Relaxed structures from a DFT study of these cases:
- a layer of atomic O on the stepped Ir(211) surface; 9.6 O atoms/nm²
- subsurface interstitial O under the stepped Ir(211) surface
- inward diffusion of O at the stepped Ir(211) surface
- outward diffusion of O at the stepped Ir(211) surface
- the transition state for diffusion of O into the stepped Ir(211) surface

They can include metastable forms, forms that only their symmetry keeps from distorting, and reference structures, such as a clean host or a free molecule. Many lattices were held, and may come from another functional. Learned potentials proposed many of the starting structures, and made any amorphous part.

A slab (56 Ir and 7 O atoms), relaxed in rev-vdW-DF2 with the first 16 atoms held:
63
Lattice="8.6346 0 0 -1.7269 8.4602 0 0 0 23.7" pbc="T T F"
Ir 4.317 1.762 5.5
Ir 6.044 3.878 5.5
Ir -0.864 5.993 5.5
Ir 0.864 8.108 5.5
Ir 6.908 1.41 6.288
Ir 0 3.525 6.288
Ir 1.727 5.64 6.288
Ir 3.454 7.755 6.288
Ir 0.864 1.058 7.076
Ir 2.59 3.173 7.076
Ir 4.317 5.288 7.076
Ir 6.044 7.403 7.076
Ir 3.454 0.705 7.865
Ir 5.181 2.82 7.865
Ir 6.908 4.935 7.865
Ir 0 7.05 7.865
Ir 6.064 0.337 8.625
Ir 7.787 2.455 8.628
Ir 0.883 4.567 8.624
Ir 2.608 6.683 8.628
Ir 1.738 2.108 9.438
Ir 3.469 4.224 9.421
Ir 5.19 6.332 9.421
Ir -1.718 8.451 9.438
Ir 4.317 1.756 10.208
Ir 6.049 3.874 10.204
Ir -0.857 5.994 10.207
Ir 0.872 8.101 10.197
Ir 6.909 1.409 10.967
Ir 0.001 3.525 10.967
Ir 1.735 5.64 10.965
Ir 3.456 7.747 10.965
Ir 0.861 1.059 11.767
Ir 2.591 3.172 11.801
Ir 4.324 5.282 11.781
Ir 6.046 7.402 11.8
Ir 5.194 2.816 12.534
Ir 6.914 4.924 12.534
Ir 3.469 0.701 12.556
Ir 0.007 7.036 12.556
Ir 2.613 6.678 13.344
Ir 6.07 0.337 13.359
Ir 7.748 2.487 13.354
Ir 0.883 4.561 13.359
Ir 8.622 0.004 14.186
Ir 1.721 2.126 14.186
Ir 3.421 4.221 14.201
Ir 5.181 6.379 14.201
Ir 4.339 1.738 14.862
Ir -0.837 5.979 14.862
Ir 0.92 8.061 14.882
Ir 6.027 3.892 14.96
O 1.223 0.763 15.687
Ir 6.925 1.462 15.723
Ir -0.044 3.5 15.725
Ir 1.708 5.685 15.722
Ir 3.403 7.76 15.722
O 4.244 3.462 15.948
O 6.093 5.725 15.948
O 6.327 0.115 16.996
O 1.15 4.355 17.004
O 2.826 6.503 17.086
O 7.846 2.407 17.155

A slab (56 Ir and 7 O atoms), relaxed in rev-vdW-DF2 with the first 16 atoms held:
63
Lattice="8.6346 0 0 -1.7269 8.4602 0 0 0 23.7" pbc="T T F"
Ir 4.317 1.762 5.5
Ir 6.044 3.878 5.5
Ir -0.864 5.993 5.5
Ir 0.864 8.108 5.5
Ir 6.908 1.41 6.288
Ir 0 3.525 6.288
Ir 1.727 5.64 6.288
Ir 3.454 7.755 6.288
Ir 0.864 1.058 7.076
Ir 2.59 3.173 7.076
Ir 4.317 5.288 7.076
Ir 6.044 7.403 7.076
Ir 3.454 0.705 7.865
Ir 5.181 2.82 7.865
Ir 6.908 4.935 7.865
Ir 0 7.05 7.865
Ir 6.062 0.338 8.625
Ir 7.789 2.453 8.626
Ir 0.884 4.566 8.622
Ir 2.611 6.681 8.622
Ir 1.741 2.102 9.436
Ir 3.466 4.221 9.428
Ir 5.198 6.334 9.436
Ir -1.715 8.451 9.43
Ir 4.324 1.758 10.217
Ir 6.051 3.873 10.217
Ir -0.851 5.993 10.19
Ir 0.866 8.096 10.19
Ir 6.911 1.408 10.956
Ir 0.001 3.527 10.96
Ir 1.734 5.635 10.96
Ir 3.452 7.755 10.961
Ir 0.867 1.057 11.783
Ir 2.581 3.17 11.779
Ir 4.319 5.298 11.779
Ir 6.046 7.399 11.783
Ir 3.469 0.707 12.554
Ir 5.187 2.815 12.58
Ir 6.909 4.921 12.555
Ir 0.013 7.039 12.557
Ir 6.061 0.331 13.335
Ir 7.796 2.456 13.335
Ir 0.873 4.566 13.352
Ir 2.61 6.691 13.353
Ir 8.62 0.012 14.137
Ir 3.44 4.243 14.111
Ir 1.725 2.113 14.204
Ir 5.184 6.348 14.206
Ir -0.81 6.01 14.882
Ir 0.859 8.052 14.881
Ir 4.328 1.792 14.951
Ir 6.019 3.862 14.952
Ir 6.978 1.351 15.7
Ir 0.057 3.514 15.722
Ir 1.749 5.624 15.728
Ir 3.477 7.702 15.723
O 2.559 1.316 15.937
O 6.13 5.689 15.939
O 5.329 2.7 16.461
O -0.411 2.14 16.984
O 4.728 8.435 16.987
O 1.158 4.372 17.076
O 2.856 6.454 17.077

A slab (56 Ir and 7 O atoms), relaxed in rev-vdW-DF2 with the first 16 atoms held:
63
Lattice="8.6346 0 0 -1.7269 8.4602 0 0 0 23.7" pbc="T T F"
Ir 4.317 1.762 5.5
Ir 6.044 3.878 5.5
Ir -0.864 5.993 5.5
Ir 0.864 8.108 5.5
Ir 6.908 1.41 6.288
Ir 0 3.525 6.288
Ir 1.727 5.64 6.288
Ir 3.454 7.755 6.288
Ir 0.864 1.058 7.076
Ir 2.59 3.173 7.076
Ir 4.317 5.288 7.076
Ir 6.044 7.403 7.076
Ir 3.454 0.705 7.865
Ir 5.181 2.82 7.865
Ir 6.908 4.935 7.865
Ir 0 7.05 7.865
Ir 6.064 0.339 8.624
Ir 7.789 2.452 8.624
Ir 0.882 4.567 8.625
Ir 2.61 6.683 8.625
Ir 1.741 2.106 9.433
Ir 3.468 4.218 9.43
Ir 5.193 6.333 9.433
Ir -1.716 8.452 9.431
Ir 4.321 1.758 10.21
Ir 6.05 3.875 10.21
Ir -0.855 5.988 10.202
Ir 0.87 8.101 10.202
Ir 6.911 1.408 10.963
Ir 0.003 3.526 10.959
Ir 1.732 5.637 10.955
Ir 3.455 7.753 10.958
Ir 0.868 1.065 11.774
Ir 2.59 3.178 11.792
Ir 4.311 5.287 11.79
Ir 6.037 7.396 11.773
Ir 3.467 0.698 12.543
Ir 6.917 4.924 12.543
Ir 5.201 2.804 12.552
Ir 0.007 7.043 12.557
Ir 6.046 0.343 13.356
Ir 7.78 2.467 13.357
Ir 0.885 4.564 13.351
Ir 2.612 6.679 13.351
Ir -1.723 8.457 14.106
Ir 1.699 2.109 14.185
Ir 3.432 4.247 14.2
Ir 5.18 6.375 14.187
Ir 4.348 1.732 14.945
Ir 6.079 3.854 14.945
Ir -0.806 6.021 14.879
Ir 0.848 8.043 14.88
Ir 6.999 1.337 15.728
Ir 0.018 3.489 15.73
Ir 1.713 5.65 15.729
Ir 3.493 7.745 15.73
O 2.562 1.308 15.908
O 4.321 3.521 15.926
O 6.138 5.686 15.911
O 1.172 4.333 17.041
O 2.895 6.447 17.041
O 6.366 0.095 17.074
O 8.085 2.208 17.076

A slab (56 Ir and 7 O atoms), relaxed in rev-vdW-DF2 with the first 16 atoms held:
63
Lattice="8.6346 0 0 -1.7269 8.4602 0 0 0 23.7" pbc="T T F"
Ir 4.317 1.762 5.5
Ir 6.044 3.878 5.5
Ir -0.864 5.993 5.5
Ir 0.864 8.108 5.5
Ir 6.908 1.41 6.288
Ir 0 3.525 6.288
Ir 1.727 5.64 6.288
Ir 3.454 7.755 6.288
Ir 0.864 1.058 7.076
Ir 2.59 3.173 7.076
Ir 4.317 5.288 7.076
Ir 6.044 7.403 7.076
Ir 3.454 0.705 7.865
Ir 5.181 2.82 7.865
Ir 6.908 4.935 7.865
Ir 0 7.05 7.865
Ir 6.067 0.337 8.624
Ir 7.787 2.452 8.627
Ir 0.884 4.569 8.626
Ir 2.61 6.683 8.623
Ir 1.735 2.1 9.417
Ir 3.466 4.215 9.435
Ir 5.192 6.337 9.438
Ir -1.709 8.455 9.423
Ir 4.318 1.758 10.199
Ir 6.053 3.873 10.218
Ir -0.86 5.986 10.214
Ir 0.876 8.107 10.187
Ir 6.917 1.412 10.972
Ir 0.004 3.518 10.956
Ir 1.724 5.641 10.962
Ir 3.46 7.753 10.961
Ir 0.885 1.057 11.778
Ir 2.592 3.171 11.803
Ir 4.307 5.292 11.77
Ir 6.038 7.394 11.782
Ir 3.477 0.687 12.508
Ir 5.196 2.822 12.596
Ir 6.913 4.933 12.558
Ir -0.006 7.044 12.578
Ir 7.801 2.447 13.344
Ir 0.895 4.564 13.329
Ir 2.569 6.711 13.349
Ir 6.059 0.338 13.35
Ir 6.905 8.422 14.128
Ir 1.713 2.134 14.216
Ir 3.406 4.222 14.155
Ir 5.183 6.399 14.194
Ir 4.337 1.738 14.873
Ir -0.839 6.039 14.925
Ir 0.826 8.108 14.88
Ir 6.142 3.768 14.997
O 4.635 4.98 15.594
Ir 6.922 1.32 15.72
Ir 0.077 3.531 15.717
Ir 1.745 5.709 15.724
Ir 3.44 7.757 15.74
O 2.618 1.401 15.945
O 7.18 4.831 16.429
O 8.191 2.08 16.945
O 1.375 4.264 16.96
O 6.296 0.136 17.097
O 2.658 6.665 17.144

A slab (56 Ir and 7 O atoms), relaxed in rev-vdW-DF2 with the first 16 atoms held:
63
Lattice="8.6346 0 0 -1.7269 8.4602 0 0 0 23.7" pbc="T T F"
Ir 4.317 1.762 5.5
Ir 6.044 3.878 5.5
Ir -0.864 5.993 5.5
Ir 0.864 8.108 5.5
Ir 6.908 1.41 6.288
Ir 0 3.525 6.288
Ir 1.727 5.64 6.288
Ir 3.454 7.755 6.288
Ir 0.864 1.058 7.076
Ir 2.59 3.173 7.076
Ir 4.317 5.288 7.076
Ir 6.044 7.403 7.076
Ir 3.454 0.705 7.865
Ir 5.181 2.82 7.865
Ir 6.908 4.935 7.865
Ir 0 7.05 7.865
Ir 6.064 0.338 8.613
Ir 7.793 2.458 8.625
Ir 0.887 4.565 8.633
Ir 2.603 6.677 8.625
Ir 1.74 2.107 9.436
Ir 3.466 4.221 9.428
Ir 5.196 6.329 9.423
Ir -1.704 8.45 9.423
Ir 4.32 1.76 10.214
Ir 6.052 3.874 10.205
Ir -0.851 5.983 10.206
Ir 0.871 8.104 10.21
Ir 6.913 1.411 10.941
Ir 3.454 7.754 10.939
Ir -0.001 3.515 10.982
Ir 1.734 5.643 10.985
Ir 0.855 1.073 11.789
Ir 2.578 3.178 11.778
Ir 4.315 5.303 11.782
Ir 6.074 7.376 11.752
Ir 3.461 0.702 12.544
Ir 6.912 4.923 12.545
Ir 5.18 2.81 12.587
Ir 0.014 7.046 12.582
Ir 6.114 0.291 13.169
Ir 7.757 2.452 13.426
Ir 0.865 4.571 13.366
Ir 2.614 6.712 13.416
Ir 3.439 4.275 14.092
Ir -1.718 8.45 14.128
Ir 1.679 2.109 14.208
Ir 5.167 6.343 14.205
Ir 4.136 1.988 14.943
Ir 6.015 3.795 14.928
Ir -0.821 6.016 14.893
Ir 0.867 8.057 14.927
O 5.653 0.655 15.084
Ir 0.03 3.542 15.768
Ir 1.708 5.585 15.771
O 6.129 5.57 15.931
O 2.527 1.288 15.994
Ir 7.315 1.333 15.971
Ir 3.556 7.371 16.005
O -0.066 2.132 17.125
O 3.082 5.921 17.119
O 4.877 8.343 17.077
O 0.878 4.561 17.178

A slab (56 Ir and 7 O atoms), relaxed in rev-vdW-DF2 with the first 16 atoms held:
63
Lattice="8.6346 0 0 -1.7269 8.4602 0 0 0 23.7" pbc="T T F"
Ir 4.317 1.762 5.5
Ir 6.044 3.878 5.5
Ir -0.864 5.993 5.5
Ir 0.864 8.108 5.5
Ir 6.908 1.41 6.288
Ir 0 3.525 6.288
Ir 1.727 5.64 6.288
Ir 3.454 7.755 6.288
Ir 0.864 1.058 7.076
Ir 2.59 3.173 7.076
Ir 4.317 5.288 7.076
Ir 6.044 7.403 7.076
Ir 3.454 0.705 7.865
Ir 5.181 2.82 7.865
Ir 6.908 4.935 7.865
Ir 0 7.05 7.865
Ir 6.069 0.34 8.627
Ir 7.792 2.453 8.628
Ir 0.879 4.563 8.627
Ir 2.608 6.677 8.628
Ir 1.746 2.099 9.427
Ir 3.464 4.219 9.42
Ir 5.194 6.336 9.443
Ir -1.711 8.451 9.423
Ir 4.323 1.755 10.21
Ir 6.055 3.871 10.199
Ir -0.854 5.987 10.203
Ir 0.873 8.103 10.212
Ir 6.906 1.398 10.972
Ir 0.013 3.512 10.962
Ir 1.735 5.642 10.977
Ir 3.459 7.757 10.96
Ir 0.861 1.056 11.774
Ir 2.593 3.174 11.771
Ir 4.319 5.301 11.785
Ir 6.034 7.398 11.792
Ir 3.471 0.694 12.544
Ir 6.937 4.913 12.498
Ir 5.186 2.821 12.582
Ir -0.003 7.057 12.6
Ir 2.488 6.633 13.34
Ir 6.096 0.455 13.356
Ir 7.817 2.447 13.386
Ir 0.873 4.549 13.353
Ir 3.477 4.226 14.122
Ir -1.723 8.447 14.132
Ir 1.719 2.116 14.16
Ir 5.365 6.196 14.172
O 3.829 7.416 14.663
Ir 4.323 1.794 14.907
Ir 6.06 3.848 14.903
Ir -0.806 5.984 14.924
Ir 0.874 8.081 14.969
Ir 0.093 3.521 15.728
Ir 1.696 5.563 15.709
Ir 6.905 1.489 15.79
O 2.542 1.429 15.914
O 6.132 5.592 16.033
Ir 3.286 8.329 16.533
O -0.249 2.011 16.908
O 2.819 6.567 16.938
O 1.182 4.348 17.123
O 5.9 1.106 17.555

A slab (56 Ir and 7 O atoms), relaxed in rev-vdW-DF2 with the first 16 atoms held:
63
Lattice="8.6346 0 0 -1.7269 8.4602 0 0 0 23.7" pbc="T T F"
Ir 4.317 1.762 5.5
Ir 6.044 3.878 5.5
Ir -0.864 5.993 5.5
Ir 0.864 8.108 5.5
Ir 6.908 1.41 6.288
Ir 0 3.525 6.288
Ir 1.727 5.64 6.288
Ir 3.454 7.755 6.288
Ir 0.864 1.058 7.076
Ir 2.59 3.173 7.076
Ir 4.317 5.288 7.076
Ir 6.044 7.403 7.076
Ir 3.454 0.705 7.865
Ir 5.181 2.82 7.865
Ir 6.908 4.935 7.865
Ir 0 7.05 7.865
Ir 6.078 0.357 8.591
Ir 7.788 2.46 8.633
Ir 0.874 4.568 8.635
Ir 2.594 6.664 8.591
Ir 1.73 2.113 9.429
Ir 3.463 4.225 9.439
Ir 5.225 6.309 9.422
Ir -1.72 8.452 9.438
Ir 4.303 1.761 10.218
Ir 6.046 3.863 10.222
Ir -0.848 5.994 10.221
Ir 0.862 8.122 10.217
Ir 3.512 7.708 10.76
Ir 6.887 1.409 10.981
Ir -0.003 3.529 10.987
Ir 1.725 5.661 10.983
Ir 0.804 1.068 11.765
Ir 2.567 3.229 11.764
Ir 4.319 5.295 11.814
Ir 6.037 7.401 11.814
Ir 3.225 0.891 12.593
Ir 5.195 2.802 12.617
Ir 6.918 4.927 12.557
Ir 0.02 7.04 12.617
O 3.02 8.11 12.625
Ir 7.829 2.483 13.394
Ir 0.857 4.521 13.4
Ir 6.286 0.417 13.568
Ir 2.579 6.446 13.568
Ir 3.492 4.148 14.183
Ir -1.64 8.438 14.186
Ir 5.219 6.31 14.287
Ir 1.7 2.135 14.353
Ir 4.392 1.735 14.95
Ir 6.051 3.813 14.946
Ir -0.802 5.997 14.946
Ir 0.907 8.035 14.948
Ir 0.018 3.51 15.815
Ir 3.534 7.71 15.845
Ir 6.947 1.372 15.867
Ir 1.756 5.591 15.861
O 2.679 1.333 16.005
O 6.126 5.574 16.01
O 6.303 0.159 17.22
O 8.121 2.202 17.152
O 1.169 4.302 17.17
O 2.864 6.456 17.178

A slab (56 Ir and 7 O atoms), relaxed in rev-vdW-DF2 with the first 16 atoms held:
63
Lattice="8.6346 0 0 -1.7269 8.4602 0 0 0 23.7" pbc="T T F"
Ir 4.317 1.762 5.5
Ir 6.044 3.878 5.5
Ir -0.864 5.993 5.5
Ir 0.864 8.108 5.5
Ir 6.908 1.41 6.288
Ir 0 3.525 6.288
Ir 1.727 5.64 6.288
Ir 3.454 7.755 6.288
Ir 0.864 1.058 7.076
Ir 2.59 3.173 7.076
Ir 4.317 5.288 7.076
Ir 6.044 7.403 7.076
Ir 3.454 0.705 7.865
Ir 5.181 2.82 7.865
Ir 6.908 4.935 7.865
Ir 0 7.05 7.865
Ir 6.088 0.36 8.597
Ir 7.809 2.434 8.622
Ir 0.869 4.54 8.596
Ir 2.597 6.692 8.635
Ir 1.751 2.1 9.447
Ir 3.468 4.232 9.445
Ir 5.181 6.331 9.448
Ir -1.71 8.439 9.444
Ir 4.309 1.798 10.211
Ir 6.095 3.841 10.186
Ir -0.897 5.997 10.21
Ir 0.878 8.095 10.228
Ir 1.543 5.535 10.878
Ir 3.519 7.954 10.874
Ir 6.95 1.419 10.996
Ir 0.006 3.476 10.984
Ir 0.885 1.046 11.814
Ir 2.593 3.172 11.814
Ir 4.546 5.107 11.816
Ir 6.035 7.385 11.812
O 3.034 6.332 11.876
Ir 3.479 0.675 12.576
Ir 5.226 2.756 12.637
Ir 6.992 4.895 12.572
Ir 0.033 7.032 12.64
Ir 6.073 0.31 13.436
Ir 7.823 2.429 13.397
Ir 0.896 4.552 13.439
Ir 2.514 6.763 13.73
Ir 3.483 4.217 14.17
Ir -1.719 8.443 14.172
Ir 1.743 2.111 14.28
Ir 5.181 6.335 14.303
Ir 4.364 1.768 14.948
Ir 6.058 3.822 14.94
Ir -0.838 5.979 14.948
Ir 0.783 8.079 15.038
Ir 6.964 1.385 15.799
Ir 0.033 3.485 15.809
Ir 1.665 5.535 15.849
Ir 3.561 7.827 15.849
O 2.661 1.399 16.026
O 6.079 5.563 16.008
O 2.941 6.401 17.025
O 8.084 2.205 17.137
O 6.371 0.197 17.223
O 1.093 4.31 17.229

A slab (56 Ir and 7 O atoms), relaxed in rev-vdW-DF2 with the first 16 atoms held:
63
Lattice="8.6346 0 0 -1.7269 8.4602 0 0 0 23.7" pbc="T T F"
Ir 4.317 1.762 5.5
Ir 6.044 3.878 5.5
Ir -0.864 5.993 5.5
Ir 0.864 8.108 5.5
Ir 6.908 1.41 6.288
Ir 0 3.525 6.288
Ir 1.727 5.64 6.288
Ir 3.454 7.755 6.288
Ir 0.864 1.058 7.076
Ir 2.59 3.173 7.076
Ir 4.317 5.288 7.076
Ir 6.044 7.403 7.076
Ir 3.454 0.705 7.865
Ir 5.181 2.82 7.865
Ir 6.908 4.935 7.865
Ir 0 7.05 7.865
Ir 6.064 0.345 8.633
Ir 7.782 2.449 8.633
Ir 0.867 4.547 8.585
Ir 2.626 6.701 8.585
Ir 1.732 2.105 9.45
Ir 3.497 4.194 9.408
Ir 5.192 6.341 9.45
Ir -1.723 8.457 9.438
Ir 4.319 1.753 10.218
Ir 6.054 3.877 10.218
Ir -0.866 6.006 10.227
Ir 0.85 8.107 10.227
Ir 1.788 5.59 10.746
Ir 6.899 1.417 10.986
Ir -0.006 3.538 10.968
Ir 3.44 7.757 10.97
Ir 0.839 1.112 11.808
Ir 2.579 3.175 11.796
Ir 4.313 5.296 11.796
Ir 5.985 7.416 11.808
Ir 3.463 0.695 12.567
Ir 5.173 2.825 12.607
Ir 6.918 4.927 12.567
O 1.328 5.963 12.609
Ir -0.196 7.21 12.61
Ir 6.07 0.389 13.392
Ir 7.742 2.435 13.393
Ir 0.843 4.316 13.555
Ir 2.848 6.768 13.554
Ir 8.598 0.028 14.198
Ir 3.467 4.219 14.177
Ir 1.759 2.039 14.32
Ir 5.258 6.328 14.322
Ir 4.369 1.784 14.953
Ir 6.033 3.825 14.951
Ir -0.761 5.987 14.957
Ir 0.893 8.005 14.957
Ir 6.931 1.39 15.797
Ir 1.827 5.542 15.838
Ir 0.047 3.48 15.853
Ir 3.507 7.725 15.85
O 2.685 1.284 16.016
O 6.187 5.574 16.019
O 6.369 0.126 17.16
O 8.066 2.187 17.156
O 1.155 4.338 17.196
O 2.893 6.449 17.176

A slab (56 Ir and 7 O atoms), relaxed in rev-vdW-DF2 with the first 16 atoms held:
63
Lattice="8.6346 0 0 -1.7269 8.4602 0 0 0 23.7" pbc="T T F"
Ir 4.317 1.762 5.5
Ir 6.044 3.878 5.5
Ir -0.864 5.993 5.5
Ir 0.864 8.108 5.5
Ir 6.908 1.41 6.288
Ir 0 3.525 6.288
Ir 1.727 5.64 6.288
Ir 3.454 7.755 6.288
Ir 0.864 1.058 7.076
Ir 2.59 3.173 7.076
Ir 4.317 5.288 7.076
Ir 6.044 7.403 7.076
Ir 3.454 0.705 7.865
Ir 5.181 2.82 7.865
Ir 6.908 4.935 7.865
Ir 0 7.05 7.865
Ir 6.051 0.348 8.636
Ir 7.813 2.47 8.592
Ir 0.904 4.552 8.629
Ir 2.593 6.655 8.594
Ir 1.746 2.094 9.448
Ir 3.48 4.219 9.444
Ir 5.196 6.348 9.448
Ir 6.909 8.448 9.445
Ir 4.332 1.753 10.228
Ir 6.035 3.911 10.211
Ir -0.818 5.952 10.186
Ir 0.827 8.106 10.209
Ir 6.976 1.613 10.875
Ir 3.272 7.651 10.87
Ir 0.05 3.534 10.981
Ir 1.724 5.597 10.991
Ir 0.867 1.053 11.816
Ir 2.603 3.156 11.81
Ir 4.335 5.302 11.816
Ir 6.271 7.216 11.815
O 4.768 8.45 11.863
Ir 3.489 0.683 12.57
Ir 5.201 2.793 12.637
Ir 6.959 4.86 12.582
Ir 0.072 7.019 12.643
Ir 7.807 2.434 13.433
Ir 0.909 4.541 13.397
Ir 2.651 6.685 13.432
Ir 5.958 0.424 13.716
Ir 3.47 4.23 14.17
Ir -1.71 8.431 14.173
Ir 1.724 2.098 14.272
Ir 5.184 6.34 14.321
Ir 6.062 3.835 14.948
Ir -0.806 5.989 14.949
Ir 0.877 8.058 14.945
Ir 4.316 1.843 15.041
Ir 0.057 3.519 15.793
Ir 1.756 5.592 15.781
Ir 6.929 1.394 15.904
Ir 3.495 7.749 15.905
O 2.596 1.346 16.018
O 6.133 5.6 16.015
O 8.168 2.211 17.135
O 2.916 6.366 17.129
O 1.15 4.371 17.152
O 6.31 0.158 17.271

A slab (56 Ir and 7 O atoms), relaxed in rev-vdW-DF2 with the first 16 atoms held:
63
Lattice="8.6346 0 0 -1.7269 8.4602 0 0 0 23.7" pbc="T T F"
Ir 4.317 1.762 5.5
Ir 6.044 3.878 5.5
Ir -0.864 5.993 5.5
Ir 0.864 8.108 5.5
Ir 6.908 1.41 6.288
Ir 0 3.525 6.288
Ir 1.727 5.64 6.288
Ir 3.454 7.755 6.288
Ir 0.864 1.058 7.076
Ir 2.59 3.173 7.076
Ir 4.317 5.288 7.076
Ir 6.044 7.403 7.076
Ir 3.454 0.705 7.865
Ir 5.181 2.82 7.865
Ir 6.908 4.935 7.865
Ir 0 7.05 7.865
Ir 6.062 0.336 8.625
Ir 7.791 2.453 8.624
Ir 0.883 4.569 8.625
Ir 2.608 6.681 8.624
Ir 1.739 2.103 9.433
Ir 3.465 4.221 9.431
Ir 5.195 6.335 9.434
Ir -1.713 8.449 9.431
Ir 4.325 1.758 10.202
Ir 6.051 3.871 10.202
Ir -0.86 5.989 10.21
Ir 0.869 8.105 10.21
Ir 6.911 1.406 10.955
Ir 0.001 3.523 10.958
Ir 1.73 5.637 10.964
Ir 3.456 7.755 10.958
Ir 0.857 1.058 11.791
Ir 2.583 3.166 11.774
Ir 4.323 5.295 11.775
Ir 6.043 7.409 11.792
Ir 3.463 0.694 12.542
Ir 6.921 4.929 12.543
Ir 5.189 2.814 12.558
Ir 0.02 7.035 12.554
Ir 6.066 0.335 13.351
Ir 7.793 2.45 13.351
Ir 0.866 4.574 13.356
Ir 2.601 6.698 13.356
Ir 3.457 4.227 14.108
Ir 8.613 0.019 14.195
Ir 1.728 2.144 14.186
Ir 5.153 6.338 14.187
Ir 4.376 1.792 14.88
Ir 6.029 3.815 14.88
Ir -0.834 5.962 14.945
Ir 0.901 8.086 14.946
Ir 6.894 1.417 15.73
Ir 0.042 3.518 15.73
Ir 1.813 5.565 15.729
Ir 3.475 7.724 15.73
O 2.685 1.457 15.913
O 6.017 5.538 15.912
O -0.86 7.753 15.922
O 6.351 0.105 17.047
O 8.086 2.21 17.033
O 1.176 4.333 17.081
O 2.911 6.433 17.067

A slab (56 Ir and 7 O atoms), relaxed in rev-vdW-DF2 with the first 16 atoms held:
63
Lattice="8.6346 0 0 -1.7269 8.4602 0 0 0 23.7" pbc="T T F"
Ir 4.317 1.762 5.5
Ir 6.044 3.878 5.5
Ir -0.864 5.993 5.5
Ir 0.864 8.108 5.5
Ir 6.908 1.41 6.288
Ir 0 3.525 6.288
Ir 1.727 5.64 6.288
Ir 3.454 7.755 6.288
Ir 0.864 1.058 7.076
Ir 2.59 3.173 7.076
Ir 4.317 5.288 7.076
Ir 6.044 7.403 7.076
Ir 3.454 0.705 7.865
Ir 5.181 2.82 7.865
Ir 6.908 4.935 7.865
Ir 0 7.05 7.865
Ir 6.068 0.336 8.634
Ir 7.785 2.446 8.622
Ir 0.886 4.567 8.612
Ir 2.613 6.688 8.626
Ir 1.74 2.102 9.421
Ir 3.481 4.223 9.424
Ir 5.193 6.336 9.434
Ir -1.716 8.447 9.428
Ir 4.327 1.749 10.213
Ir 6.052 3.878 10.201
Ir -0.867 5.987 10.202
Ir 0.873 8.105 10.21
Ir 0.002 3.524 10.938
Ir 1.73 5.644 10.945
Ir 6.914 1.418 10.984
Ir 3.456 7.744 10.983
Ir 2.619 3.155 11.75
Ir 0.857 1.066 11.768
Ir 4.314 5.305 11.801
Ir 6.031 7.4 11.79
Ir 6.924 4.919 12.536
Ir 3.451 0.692 12.562
Ir 5.185 2.807 12.582
Ir -0.005 7.048 12.584
Ir 0.927 4.53 13.173
Ir 6.057 0.334 13.349
Ir 7.776 2.492 13.419
Ir 2.583 6.679 13.404
Ir 0.013 0.058 14.096
Ir 1.724 2.115 14.109
Ir 3.457 4.205 14.137
Ir 5.114 6.365 14.269
Ir 4.299 1.779 14.922
Ir 6.014 3.8 14.927
Ir -1.053 6.205 14.924
Ir 0.797 8.062 14.948
O 0.464 4.865 15.102
Ir 6.952 1.363 15.763
Ir 3.471 7.786 15.764
Ir 0.243 3.056 15.985
O 5.991 5.488 15.994
Ir 2.132 5.566 15.968
O 3.515 0.612 16.392
O 6.262 0.236 17.128
O -0.221 1.601 17.07
O 1.493 4.077 17.075
O 3.373 6.348 17.124
